Relaxed point defects in CsNdTeSe (R3m)

Each is one defect in a periodic cell, named by the atoms that it adds and removes. Nearby atoms may have rearranged, and its site needn't be the most stable one. Unless it was free, the lattice is the bulk crystal's, which may come from another functional.

Se in place of one Nd atom (Cs12Nd11Se13Te12, charge -1), relaxed in r2SCAN:
48
Lattice="-9.0291 2.6065 -8.6881 -2.2573 -9.1227 -8.6881 -11.2864 1.3032 8.6881" pbc="T T T"
Nd -11.272 -3.911 -13.307
Te -11.274 -6.513 -11.465
Te -6.729 -6.52 -11.515
Te -13.554 -2.636 -11.483
Te -9.007 -2.574 -11.514
Cs -18.083 -5.194 -8.76
Cs -11.255 -1.196 -8.817
Cs -9.095 -5.258 -8.66
Cs -4.607 -5.193 -8.71
Cs -6.797 -1.389 -8.714
Cs -15.7 -1.25 -8.689
Cs -13.476 -5.252 -8.645
Se -8.752 -7.968 -6.297
Se -11.272 -3.607 -6.289
Se -4.45 -7.83 -6.161
Se -15.801 -3.902 -6.195
Se -6.784 -3.917 -6.164
Se -13.491 0.023 -6.16
Se -9.007 0.06 -6.161
Se -20.309 -3.908 -6.145
Nd -15.825 -6.597 -4.797
Nd -6.776 -6.588 -4.718
Nd -18.031 -2.596 -4.657
Nd -13.464 -2.583 -4.735
Nd -9.088 -2.576 -4.718
Nd -15.736 1.353 -4.738
Nd -4.56 -2.637 -4.625
Nd -11.255 1.321 -4.625
Nd -6.763 1.314 -4.619
Se -11.302 -6.522 -2.914
Te -15.787 -1.301 -2.861
Te -2.239 -1.301 -2.879
Te -13.708 -5.191 -2.78
Te -8.851 -5.109 -2.76
Te -11.277 -1.299 -2.792
Te -6.797 -1.301 -2.797
Te -18.118 2.456 -2.792
Te -13.537 2.612 -2.791
Cs -13.509 -7.801 -0.052
Cs -11.288 -3.938 -0.07
Cs -13.667 -0.072 -0.123
Cs -4.395 -0.034 -0.129
Cs -9.022 0.072 0.042
Se -11.567 1.136 2.356
Se -13.616 -2.669 2.5
Se -9.017 -2.618 2.495
Se -15.887 1.269 2.5
Nd -11.364 -1.29 3.89

Se in place of one Nd atom (Cs12Nd11Se13Te12, charge -3), relaxed in r2SCAN:
48
Lattice="-9.0291 2.6065 -8.6881 -2.2573 -9.1227 -8.6881 -11.2864 1.3032 8.6881" pbc="T T T"
Nd -11.273 -3.856 -13.311
Te -11.314 -6.482 -11.451
Te -6.81 -6.486 -11.487
Te -13.492 -2.572 -11.459
Te -9.034 -2.588 -11.5
Cs -11.251 -1.136 -8.752
Cs -18.015 -5.154 -8.716
Cs -4.593 -5.188 -8.739
Cs -13.486 -5.175 -8.64
Cs -9.107 -5.208 -8.647
Cs -6.854 -1.554 -8.509
Se -8.54 -7.903 -6.456
Se -11.252 -3.555 -6.282
Se -20.319 -3.885 -6.162
Se -15.808 -3.852 -6.181
Se -4.447 -7.793 -6.125
Se -6.758 -3.904 -6.074
Se -13.546 0.052 -6.105
Se -9.035 0.059 -6.118
Nd -15.739 -6.465 -4.684
Nd -15.901 1.487 -4.663
Nd -6.828 -6.514 -4.612
Nd -9.099 -2.666 -4.564
Nd -18.066 -2.575 -4.628
Nd -13.489 -2.637 -4.628
Nd -4.485 -2.579 -4.605
Nd -11.312 1.337 -4.629
Nd -6.791 1.327 -4.604
Te -15.826 -1.289 -2.875
Te -2.175 -1.256 -2.86
Te -13.634 -5.164 -2.776
Te -6.756 -1.244 -2.763
Te -13.569 2.635 -2.754
Te -8.934 -5.163 -2.719
Te -11.283 -1.237 -2.734
Te -18.082 2.096 -2.318
Cs -11.306 -3.905 -0.112
Cs -13.8 -0.092 -0.141
Cs -4.286 -0.069 -0.132
Cs -13.546 -7.708 -0.036
Cs -6.685 -3.822 -0.013
Cs -9.02 0.128 0.088
Se -11.764 1.206 2.204
Se -13.565 -2.599 2.531
Se -9.033 -2.64 2.481
Se -15.905 1.309 2.544
Nd -11.159 -1.11 3.978
Se -8.992 0.931 4.298

Se in place of one Nd atom (Cs12Nd11Se13Te12, charge -5), loosely relaxed in r2SCAN:
48
Lattice="-9.0291 2.6065 -8.6881 -2.2573 -9.1227 -8.6881 -11.2864 1.3032 8.6881" pbc="T T T"
Nd -11.231 -3.829 -13.282
Te -9.014 -2.547 -11.489
Te -11.328 -6.468 -11.399
Te -6.891 -6.483 -11.41
Te -13.404 -2.537 -11.371
Cs -18.012 -5.209 -8.695
Cs -4.678 -5.236 -8.673
Cs -11.159 -1.105 -8.72
Cs -6.883 -1.638 -8.571
Cs -15.686 -1.24 -8.647
Cs -13.462 -5.223 -8.533
Cs -9.169 -5.246 -8.527
Se -8.146 -7.786 -6.484
Se -15.825 -3.854 -6.153
Se -11.267 -3.511 -6.24
Se -4.325 -7.82 -6.087
Se -20.329 -3.923 -6.134
Se -9.047 0.035 -6.053
Se -13.54 0.065 -6.085
Se -6.741 -3.88 -5.988
Nd -16.004 1.675 -4.686
Nd -15.849 -6.456 -4.637
Nd -18.096 -2.551 -4.612
Nd -13.547 -2.621 -4.607
Nd -4.442 -2.573 -4.592
Nd -11.322 1.34 -4.603
Nd -6.82 1.324 -4.555
Nd -6.696 -6.492 -4.529
Nd -9.091 -2.675 -4.516
Te -15.872 -1.254 -2.913
Te -2.142 -1.261 -2.859
Te -8.911 -5.171 -2.683
Te -13.697 -5.142 -2.743
Te -11.333 -1.267 -2.712
Te -6.739 -1.274 -2.725
Te -13.517 2.648 -2.716
Te -18.022 2.24 -2.251
Cs -13.941 -0.124 -0.164
Cs -13.481 -7.752 -0.061
Cs -11.34 -3.962 -0.088
Cs -4.207 -0.15 -0.146
Cs -9.054 0.011 -0.034
Se -12.11 1.259 2.166
Se -9.053 -2.775 2.428
Se -13.6 -2.62 2.517
Se -16.002 1.297 2.598
Se -8.974 0.837 3.172
Nd -10.991 -0.93 3.965

Se in place of one Nd atom (Cs12Nd11Se13Te12, charge -2, atomic moments summing to 0.6 μB), loosely relaxed in r2SCAN:
48
Lattice="-9.0291 2.6065 -8.6881 -2.2573 -9.1227 -8.6881 -11.2864 1.3032 8.6881" pbc="T T T"
Nd -11.284 -3.916 -13.324
Te -11.303 -6.531 -11.471
Te -6.8 -6.526 -11.512
Te -13.552 -2.633 -11.493
Te -9.048 -2.636 -11.511
Cs -18.104 -5.212 -8.803
Cs -6.814 -1.391 -8.756
Cs -11.266 -1.189 -8.811
Cs -9.124 -5.271 -8.658
Cs -4.616 -5.207 -8.749
Cs -13.492 -5.254 -8.645
Cs -15.621 -1.202 -8.615
Se -8.752 -7.973 -6.302
Se -11.276 -3.601 -6.301
Se -4.454 -7.853 -6.185
Se -20.322 -3.917 -6.161
Se -15.827 -3.905 -6.206
Se -6.794 -3.927 -6.178
Se -9.024 0.058 -6.182
Se -13.507 0.014 -6.117
Nd -15.794 -6.567 -4.749
Nd -6.765 -6.608 -4.743
Nd -18.061 -2.614 -4.653
Nd -13.499 -2.641 -4.682
Nd -9.099 -2.567 -4.738
Nd -4.553 -2.633 -4.651
Nd -15.807 1.353 -4.678
Nd -11.276 1.305 -4.632
Nd -6.773 1.303 -4.637
Te -15.811 -1.318 -2.861
Te -2.271 -1.315 -2.874
Se -10.951 -6.26 -2.833
Te -13.791 -5.169 -2.787
Te -11.276 -1.308 -2.789
Te -6.794 -1.302 -2.805
Te -18.13 2.381 -2.797
Te -13.537 2.61 -2.789
Te -8.644 -5.006 -2.679
Cs -13.456 -7.776 -0.147
Cs -11.305 -3.942 -0.107
Cs -13.692 -0.088 -0.125
Cs -4.401 -0.045 -0.124
Cs -9.034 0.06 0.044
Se -11.598 1.118 2.343
Se -13.617 -2.676 2.504
Se -9.033 -2.639 2.483
Se -15.896 1.269 2.5
Nd -11.315 -1.277 3.947

Se in place of one Nd atom (Cs12Nd11Se13Te12, charge -4, atomic moments summing to 0.5 μB), relaxed in r2SCAN:
48
Lattice="-9.0291 2.6065 -8.6881 -2.2573 -9.1227 -8.6881 -11.2864 1.3032 8.6881" pbc="T T T"
Nd -11.258 -3.85 -13.3
Te -6.839 -6.485 -11.46
Te -9.026 -2.56 -11.506
Te -11.317 -6.478 -11.419
Te -13.457 -2.562 -11.423
Cs -18.016 -5.196 -8.714
Cs -4.628 -5.207 -8.715
Cs -11.215 -1.125 -8.744
Cs -13.494 -5.183 -8.612
Cs -9.108 -5.196 -8.612
Cs -6.866 -1.604 -8.551
Se -8.357 -7.871 -6.501
Se -11.256 -3.54 -6.268
Se -15.812 -3.85 -6.161
Se -4.396 -7.812 -6.109
Se -20.324 -3.908 -6.147
Se -9.038 0.046 -6.084
Se -13.542 0.054 -6.092
Se -6.755 -3.902 -6.033
Nd -15.784 -6.47 -4.674
Nd -15.952 1.561 -4.659
Nd -6.778 -6.518 -4.593
Nd -18.081 -2.567 -4.628
Nd -13.502 -2.625 -4.612
Nd -4.479 -2.58 -4.596
Nd -11.312 1.329 -4.612
Nd -6.804 1.318 -4.576
Nd -9.096 -2.672 -4.537
Te -15.855 -1.266 -2.901
Te -2.171 -1.265 -2.866
Te -13.665 -5.155 -2.769
Te -8.925 -5.179 -2.715
Te -6.764 -1.254 -2.726
Te -11.285 -1.244 -2.7
Te -13.544 2.629 -2.744
Te -18.058 2.211 -2.296
Cs -13.871 -0.126 -0.16
Cs -4.225 -0.117 -0.154
Cs -13.513 -7.742 -0.056
Cs -11.316 -3.934 -0.109
Cs -6.677 -3.833 0
Cs -9.019 0.179 0.183
Se -11.933 1.217 2.161
Se -9.038 -2.703 2.45
Se -13.585 -2.613 2.531
Se -15.945 1.301 2.573
Se -8.994 0.928 3.811
Nd -11.086 -1.041 3.989

Te in place of one Cs atom (Cs11Nd12Se12Te13, charge +1), relaxed in r2SCAN:
48
Lattice="-9.0291 2.6065 -8.6881 -2.2573 -9.1227 -8.6881 -11.2864 1.3032 8.6881" pbc="T T T"
Nd -11.298 -3.958 -13.304
Te -6.746 -6.502 -11.482
Te -13.547 -2.595 -11.456
Te -9.051 -2.544 -11.475
Te -11.274 -6.525 -11.428
Cs -13.569 -5.2 -8.746
Cs -9.008 -5.207 -8.733
Cs -11.295 -1.259 -8.698
Cs -6.772 -1.303 -8.669
Cs -18.153 -5.184 -8.634
Se -15.816 -3.802 -6.181
Se -11.269 -3.804 -6.182
Se -9.093 -7.868 -6.054
Se -6.8 -3.962 -6.149
Se -20.311 -3.911 -6.071
Se -13.538 0.028 -6.149
Se -9.025 0.004 -6.066
Se -4.555 -7.823 -6.043
Nd -15.781 -6.337 -4.741
Nd -11.307 -6.34 -4.748
Nd -4.645 -2.738 -4.71
Nd -15.711 1.188 -4.677
Nd -6.804 -6.57 -4.557
Nd -18.1 -2.592 -4.595
Nd -13.537 -2.565 -4.609
Nd -9.026 -2.557 -4.571
Nd -11.24 1.319 -4.59
Nd -6.761 1.313 -4.618
Te -13.542 -5.189 -2.877
Te -9.077 -5.21 -2.784
Te -15.81 -1.302 -2.753
Te -6.674 -1.299 -2.76
Te -2.248 -1.113 -2.762
Te -11.285 -1.31 -2.742
Te -13.636 2.566 -2.732
Te -20.331 2.89 -1.12
Cs -6.813 -3.881 -0.062
Cs -15.698 -4.087 -0.036
Cs -11.395 -4.068 -0.034
Cs -13.549 -0.03 -0.008
Cs -9.02 -0.024 -0.028
Cs -4.476 0.091 0.062
Se -13.557 -2.616 2.573
Se -9.054 -2.587 2.563
Se -15.744 1.252 2.632
Se -11.294 1.303 2.561
Nd -11.307 -1.362 3.971
Te -9.081 0.191 5.926

Te in place of one Cs atom (Cs11Nd12Se12Te13, charge +3), relaxed in r2SCAN:
48
Lattice="-9.0291 2.6065 -8.6881 -2.2573 -9.1227 -8.6881 -11.2864 1.3032 8.6881" pbc="T T T"
Nd -11.285 -3.946 -13.283
Te -6.711 -6.539 -11.457
Te -9.021 -2.54 -11.462
Te -11.29 -6.518 -11.401
Te -13.492 -2.506 -11.449
Cs -13.582 -5.203 -8.75
Cs -9.017 -5.204 -8.762
Cs -4.539 -5.271 -8.624
Cs -18.126 -5.155 -8.615
Cs -11.173 -1.281 -8.645
Cs -6.833 -1.296 -8.622
Se -13.505 0.023 -6.183
Se -9.017 -7.842 -6.112
Se -6.851 -3.958 -6.115
Se -15.783 -3.888 -6.1
Se -11.299 -3.887 -6.112
Se -4.537 -7.825 -6.027
Se -20.308 -3.905 -6.045
Se -9.044 -0.018 -6.028
Nd -15.915 -6.449 -4.756
Nd -11.164 -6.445 -4.771
Nd -4.694 -2.71 -4.762
Nd -13.547 -2.458 -4.746
Nd -15.674 1.227 -4.746
Nd -18.087 -2.622 -4.559
Nd -11.213 1.345 -4.568
Nd -6.801 1.322 -4.594
Nd -6.757 -6.554 -4.529
Nd -9.053 -2.576 -4.53
Te -9.093 -5.251 -2.759
Te -11.379 -1.385 -2.753
Te -15.768 -1.284 -2.778
Te -6.659 -1.31 -2.76
Te -13.532 -5.233 -2.668
Te -2.219 -1.275 -2.678
Te -18.071 2.625 -2.671
Te -13.661 2.565 -2.75
Cs -6.808 -3.929 -0.088
Cs -9.04 -0.037 -0.064
Cs -13.528 0.009 -0.016
Cs -4.444 0.09 0.043
Cs -11.267 -3.997 0.072
Se -13.565 -2.595 2.586
Se -9.004 -2.599 2.589
Se -15.8 1.28 2.586
Se -11.276 1.311 2.714
Nd -11.288 -1.433 3.932
Te -11.285 1.303 7.044

Te in place of one Cs atom (Cs11Nd12Se12Te13, charge -1), relaxed in r2SCAN:
48
Lattice="-9.0291 2.6065 -8.6881 -2.2573 -9.1227 -8.6881 -11.2864 1.3032 8.6881" pbc="T T T"
Nd -11.281 -3.941 -13.342
Te -6.725 -6.579 -11.478
Te -9.03 -2.605 -11.484
Te -11.287 -6.527 -11.404
Te -13.507 -2.598 -11.443
Cs -18.494 -5.195 -8.745
Cs -13.585 -5.184 -8.723
Cs -8.988 -5.215 -8.738
Cs -4.574 -5.19 -8.693
Cs -15.793 -1.368 -8.721
Cs -11.177 -1.128 -8.736
Se -8.932 -7.875 -6.205
Se -15.773 -3.943 -6.107
Se -11.316 -3.92 -6.108
Se -6.818 -3.931 -6.127
Se -13.507 -0.057 -6.118
Se -4.553 -7.859 -5.969
Se -20.276 -3.943 -5.976
Se -9.058 -0.036 -6.024
Nd -11.193 -6.61 -4.759
Nd -15.877 -6.611 -4.746
Nd -6.754 -6.529 -4.57
Nd -18.05 -2.643 -4.586
Nd -13.549 -2.568 -4.603
Nd -9.019 -2.619 -4.579
Nd -4.523 -2.644 -4.644
Nd -15.797 1.268 -4.645
Nd -6.802 1.276 -4.575
Nd -11.283 1.301 -4.543
Te -13.526 -5.438 -2.86
Te -2.224 -1.347 -2.942
Te -9.071 -5.253 -2.789
Te -11.31 -1.353 -2.73
Te -15.798 -1.308 -2.746
Te -6.72 -1.341 -2.728
Te -13.614 2.593 -2.722
Te -13.599 -6.69 -0.391
Cs -18.2 0.172 -0.055
Cs -11.279 -3.945 -0.001
Cs -8.962 -0.071 -0.049
Cs -13.587 -0.02 -0.034
Cs -4.089 -0.002 -0.049
Se -11.276 1.276 2.442
Se -8.991 -2.686 2.521
Se -13.568 -2.646 2.526
Se -15.881 1.264 2.502
Nd -11.281 -1.338 3.975
Te -9.05 -0.036 5.745

Te in place of one Cs atom (Cs11Nd12Se12Te13, charge -3), relaxed in r2SCAN:
48
Lattice="-9.0291 2.6065 -8.6881 -2.2573 -9.1227 -8.6881 -11.2864 1.3032 8.6881" pbc="T T T"
Nd -11.28 -3.884 -13.281
Te -11.298 -6.527 -11.515
Te -6.702 -6.509 -11.495
Te -8.985 -2.559 -11.5
Te -13.519 -2.523 -11.402
Cs -13.555 -5.178 -8.798
Cs -8.964 -5.182 -8.768
Cs -18.325 -5.296 -8.725
Cs -11.185 -1.218 -8.74
Cs -7.007 -0.989 -8.732
Te -9.904 2.077 -8.08
Se -9.011 -7.792 -6.184
Se -15.81 -3.905 -6.219
Se -11.247 -3.918 -6.179
Se -13.574 -0.028 -6.206
Se -6.804 -3.933 -6.148
Se -20.252 -3.882 -6.017
Se -4.627 -7.465 -5.886
Se -8.776 -0.289 -5.861
Nd -11.064 1.425 -5.155
Nd -15.783 -6.532 -4.707
Nd -11.294 -6.529 -4.696
Nd -18.02 -2.591 -4.65
Nd -4.508 -2.61 -4.659
Nd -15.756 1.318 -4.657
Nd -13.502 -2.588 -4.649
Nd -6.739 1.285 -4.584
Nd -6.841 -6.458 -4.516
Nd -9.005 -2.713 -4.505
Te -2.226 -1.296 -2.981
Te -13.535 -5.245 -2.925
Te -13.505 2.561 -2.854
Te -15.797 -1.303 -2.775
Te -11.303 -1.263 -2.845
Te -6.674 -1.341 -2.704
Te -9.127 -5.283 -2.641
Cs -15.643 -4.246 -0.052
Cs -13.577 -0.019 -0.103
Cs -8.996 -0.033 -0.11
Cs -4.371 0.04 -0.055
Cs -11.48 -4.106 -0.04
Cs -6.777 -3.925 -0.039
Se -11.272 1.305 2.411
Se -13.549 -2.624 2.491
Se -9.021 -2.629 2.466
Se -15.817 1.298 2.496
Nd -11.285 -1.29 3.977
Te -9.042 0.011 5.758

Te in place of one Cs atom (Cs11Nd12Se12Te13, charge +2, atomic moments summing to 0.6 μB), relaxed in r2SCAN:
48
Lattice="-9.0291 2.6065 -8.6881 -2.2573 -9.1227 -8.6881 -11.2864 1.3032 8.6881" pbc="T T T"
Nd -11.287 -3.937 -13.271
Te -11.289 -6.515 -11.394
Te -6.714 -6.538 -11.442
Te -13.515 -2.531 -11.441
Te -9.019 -2.545 -11.442
Cs -13.581 -5.197 -8.741
Cs -9.019 -5.206 -8.744
Cs -4.506 -5.292 -8.63
Cs -18.143 -5.154 -8.608
Cs -11.168 -1.27 -8.638
Cs -6.836 -1.257 -8.628
Se -13.505 0.023 -6.175
Se -9.026 -7.829 -6.115
Se -15.796 -3.91 -6.095
Se -11.294 -3.902 -6.115
Se -6.833 -3.945 -6.126
Se -4.532 -7.819 -6.018
Se -20.306 -3.904 -6.023
Se -9.037 -0.016 -6.017
Nd -15.874 -6.477 -4.695
Nd -11.191 -6.461 -4.718
Nd -4.663 -2.692 -4.739
Nd -13.553 -2.483 -4.724
Nd -15.699 1.234 -4.723
Nd -18.083 -2.621 -4.553
Nd -11.224 1.34 -4.562
Nd -6.796 1.317 -4.582
Nd -6.758 -6.545 -4.54
Nd -9.048 -2.581 -4.54
Te -9.078 -5.241 -2.754
Te -15.775 -1.287 -2.782
Te -6.694 -1.315 -2.752
Te -13.496 -5.085 -2.7
Te -11.359 -1.371 -2.747
Te -2.397 -1.384 -2.701
Te -17.928 2.581 -2.701
Te -13.639 2.581 -2.746
Cs -6.8 -3.927 -0.07
Cs -9.035 -0.039 -0.053
Cs -13.544 -0.001 -0.022
Cs -11.277 -4.011 0.081
Cs -4.429 0.088 0.051
Se -13.545 -2.597 2.591
Se -9.027 -2.602 2.593
Se -15.793 1.298 2.592
Se -11.282 1.306 2.663
Nd -11.289 -1.387 3.992
Te -11.322 1.284 6.728

Te in place of one Cs atom (Cs11Nd12Se12Te13, charge -2, atomic moments summing to 0.6 μB), loosely relaxed in r2SCAN:
48
Lattice="-9.0291 2.6065 -8.6881 -2.2573 -9.1227 -8.6881 -11.2864 1.3032 8.6881" pbc="T T T"
Nd -11.288 -3.899 -13.359
Te -11.295 -6.518 -11.547
Te -6.753 -6.529 -11.517
Te -9.021 -2.587 -11.513
Te -13.517 -2.549 -11.447
Cs -13.548 -5.186 -8.792
Cs -9 -5.207 -8.765
Cs -11.204 -1.226 -8.761
Cs -18.275 -5.279 -8.736
Te -9.672 2.015 -7.702
Se -9.022 -7.803 -6.179
Se -15.801 -3.903 -6.204
Se -11.267 -3.927 -6.166
Se -13.566 -0.024 -6.193
Se -6.807 -3.926 -6.136
Se -20.212 -3.832 -6.064
Se -4.675 -7.497 -6.017
Se -8.835 -0.332 -5.99
Nd -11.136 1.389 -4.979
Nd -15.792 -6.522 -4.692
Nd -11.316 -6.544 -4.674
Nd -13.517 -2.603 -4.651
Nd -4.518 -2.601 -4.66
Nd -15.774 1.321 -4.661
Nd -6.768 1.322 -4.681
Nd -18.009 -2.578 -4.641
Nd -6.844 -6.467 -4.543
Nd -9.024 -2.734 -4.514
Te -13.558 -5.247 -2.875
Te -11.293 -1.255 -2.851
Te -2.232 -1.3 -2.932
Te -13.507 2.577 -2.852
Te -15.778 -1.288 -2.777
Te -6.705 -1.289 -2.755
Te -9.127 -5.284 -2.669
Cs -15.74 -4.035 -0.082
Cs -11.443 -4.045 -0.051
Cs -6.774 -3.907 -0.06
Cs -13.54 0.007 -0.096
Cs -8.999 -0.016 -0.103
Cs -4.297 0 -0.068
Cs -18.17 0.15 -0.085
Se -11.28 1.304 2.446
Se -13.556 -2.606 2.488
Se -9.017 -2.615 2.48
Se -15.814 1.301 2.488
Nd -11.281 -1.301 3.994
Te -9.054 -0.005 5.799

Te in place of one Nd atom (Cs12Nd11Se12Te13, charge -1), loosely relaxed in r2SCAN:
48
Lattice="-9.0291 2.6065 -8.6881 -2.2573 -9.1227 -8.6881 -11.2864 1.3032 8.6881" pbc="T T T"
Nd -11.266 -3.911 -13.291
Te -11.295 -6.51 -11.457
Te -6.883 -6.495 -11.453
Te -13.564 -2.624 -11.469
Te -8.999 -2.566 -11.465
Cs -18.037 -5.231 -8.729
Cs -13.527 -5.221 -8.654
Cs -11.284 -1.329 -8.732
Cs -9.118 -5.294 -8.584
Cs -4.796 -5.078 -8.618
Se -8.439 -8.11 -6.436
Se -9.033 0.003 -6.153
Se -4.384 -7.844 -6.144
Se -20.299 -3.913 -6.131
Se -15.811 -3.906 -6.121
Se -6.817 -3.862 -6.089
Se -11.332 -3.796 -6.124
Se -13.469 -0.114 -6.135
Nd -15.672 1.313 -4.78
Nd -6.724 -6.609 -4.727
Te -11.31 -6.563 -4.642
Nd -18.045 -2.583 -4.606
Nd -9.086 -2.6 -4.634
Nd -4.538 -2.6 -4.602
Nd -11.264 1.284 -4.625
Nd -6.773 1.302 -4.607
Nd -15.784 -6.462 -4.518
Nd -13.561 -2.671 -4.491
Te -9.186 -5.378 -2.99
Te -2.186 -1.367 -2.842
Te -15.862 -1.17 -2.781
Te -13.519 2.593 -2.781
Te -11.248 -1.281 -2.718
Te -6.799 -1.322 -2.75
Te -13.962 -5.005 -2.468
Cs -4.223 -0.125 -0.177
Cs -13.486 -7.795 -0.098
Cs -11.325 -3.954 -0.086
Cs -6.807 -3.95 -0.058
Cs -13.568 -0.024 -0.036
Cs -18.076 0.093 -0.043
Cs -8.944 0.128 0.093
Se -13.579 -2.622 2.541
Se -9.021 -2.63 2.49
Se -11.399 1.298 2.542
Se -15.816 1.31 2.577
Nd -11.292 -1.306 3.959
Te -8.979 0.164 5.669

Te in place of one Nd atom (Cs12Nd11Se12Te13, charge -3), relaxed in r2SCAN:
48
Lattice="-9.0291 2.6065 -8.6881 -2.2573 -9.1227 -8.6881 -11.2864 1.3032 8.6881" pbc="T T T"
Nd -11.284 -3.938 -13.3
Te -6.754 -6.553 -11.534
Te -9.04 -2.662 -11.49
Te -11.28 -6.549 -11.43
Te -13.468 -2.633 -11.436
Cs -11.262 -0.966 -8.882
Cs -18.089 -5.282 -8.774
Cs -8.953 -5.367 -8.717
Cs -6.879 -1.434 -8.673
Cs -15.643 -1.229 -8.653
Cs -13.437 -5.246 -8.581
Cs -4.661 -5.197 -8.636
Se -10.961 -3.379 -6.75
Se -8.721 -7.975 -6.254
Se -20.314 -3.945 -6.152
Se -15.845 -3.889 -6.192
Se -4.465 -7.87 -6.12
Se -6.784 -3.968 -6.076
Se -13.519 0.022 -6.089
Se -9.019 -0.009 -6.083
Te -11.917 -5.096 -4.79
Nd -15.697 -6.531 -4.747
Nd -6.811 -6.577 -4.563
Nd -18.066 -2.627 -4.635
Nd -13.546 -2.602 -4.621
Nd -4.533 -2.643 -4.612
Nd -11.261 1.271 -4.603
Nd -6.782 1.254 -4.609
Nd -15.834 1.393 -4.591
Nd -9.154 -2.81 -4.538
Te -2.259 -1.256 -2.883
Te -15.849 -1.339 -2.807
Te -6.783 -1.32 -2.774
Te -11.291 -1.299 -2.721
Te -18.097 2.482 -2.736
Te -13.496 2.556 -2.711
Te -8.748 -5.214 -2.569
Te -13.832 -5.256 -2.527
Cs -11.264 -3.97 -0.08
Cs -13.724 -0.142 -0.092
Cs -4.394 -0.041 -0.074
Cs -20.264 3.814 -0.021
Cs -9.007 0.051 0.086
Se -11.615 1.025 2.323
Se -13.591 -2.695 2.546
Se -9.017 -2.632 2.528
Se -15.859 1.26 2.541
Nd -11.253 -1.271 4.037

Te in place of one Nd atom (Cs12Nd11Se12Te13, charge -5), relaxed in r2SCAN:
48
Lattice="-9.0291 2.6065 -8.6881 -2.2573 -9.1227 -8.6881 -11.2864 1.3032 8.6881" pbc="T T T"
Nd -11.291 -3.97 -13.254
Te -6.708 -6.532 -11.51
Te -11.263 -6.574 -11.415
Te -9.041 -2.742 -11.434
Te -13.489 -2.592 -11.417
Cs -11.267 -0.918 -8.887
Cs -18.11 -5.241 -8.785
Cs -13.562 -5.241 -8.723
Cs -6.869 -1.432 -8.696
Cs -4.916 -5.157 -8.566
Cs -15.684 -1.237 -8.648
Cs -9.242 -5.301 -8.441
Se -10.853 -3.016 -6.487
Se -8.645 -7.996 -6.229
Se -20.312 -3.909 -6.153
Se -15.851 -3.889 -6.245
Se -4.491 -7.852 -6.064
Se -13.491 -0.008 -6.099
Se -8.92 0.192 -6.109
Se -6.756 -3.887 -5.988
Te -12.388 -5.829 -5.391
Nd -15.301 -6.478 -4.722
Nd -13.274 -2.97 -4.687
Nd -18.007 -2.683 -4.636
Nd -4.458 -2.558 -4.61
Nd -15.815 1.306 -4.617
Nd -11.271 1.253 -4.625
Nd -6.672 1.314 -4.607
Nd -6.853 -6.536 -4.506
Nd -8.964 -2.529 -4.517
Te -15.794 -1.39 -2.948
Te -2.166 -1.218 -2.876
Te -18.078 2.428 -2.752
Te -8.919 -5.119 -2.678
Te -11.234 -1.283 -2.705
Te -6.642 -1.207 -2.681
Te -13.529 2.536 -2.718
Te -13.874 -4.949 -2.254
Cs -13.894 -0.338 -0.211
Cs -13.448 -7.773 -0.082
Cs -11.27 -3.86 -0.025
Cs -4.291 0.027 -0.043
Cs -9.024 0.165 0.215
Se -11.846 0.569 2.13
Se -8.995 -2.662 2.513
Se -15.848 1.255 2.505
Se -13.668 -2.795 2.587
Nd -11.267 -1.391 4.031

Te in place of one Nd atom (Cs12Nd11Se12Te13, charge -2, atomic moments summing to 0.6 μB), relaxed in r2SCAN:
48
Lattice="-9.0291 2.6065 -8.6881 -2.2573 -9.1227 -8.6881 -11.2864 1.3032 8.6881" pbc="T T T"
Nd -11.278 -3.928 -13.299
Te -6.76 -6.548 -11.516
Te -9.028 -2.659 -11.498
Te -13.542 -2.648 -11.454
Te -11.287 -6.542 -11.448
Cs -11.277 -1.074 -8.863
Cs -18.082 -5.265 -8.767
Cs -8.98 -5.341 -8.721
Cs -6.841 -1.404 -8.728
Cs -15.711 -1.266 -8.656
Cs -13.457 -5.272 -8.629
Cs -4.67 -5.166 -8.625
Se -11.032 -3.473 -6.619
Se -8.73 -7.982 -6.275
Se -20.309 -3.936 -6.155
Se -15.773 -3.927 -6.169
Se -4.462 -7.859 -6.141
Se -6.794 -3.938 -6.095
Se -13.515 -0.033 -6.092
Se -9.015 0.013 -6.114
Nd -15.795 -6.594 -4.754
Nd -6.795 -6.604 -4.659
Nd -4.535 -2.653 -4.614
Nd -18.042 -2.631 -4.641
Nd -13.477 -2.645 -4.595
Nd -9.076 -2.629 -4.594
Nd -11.281 1.283 -4.616
Nd -6.782 1.283 -4.605
Nd -15.833 1.371 -4.613
Te -11.72 -5.18 -4.451
Te -2.261 -1.301 -2.863
Te -15.802 -1.346 -2.832
Te -6.762 -1.301 -2.76
Te -18.075 2.516 -2.769
Te -8.88 -5.174 -2.703
Te -11.262 -1.267 -2.717
Te -13.513 2.58 -2.746
Te -13.889 -5.274 -2.529
Cs -11.315 -3.939 -0.053
Cs -13.694 -0.108 -0.084
Cs -4.385 -0.064 -0.075
Cs -20.264 3.796 -0.027
Cs -9.01 0.07 0.091
Se -11.589 1.098 2.37
Se -9.024 -2.644 2.519
Se -15.884 1.253 2.531
Se -13.589 -2.676 2.553
Nd -11.245 -1.259 4.039
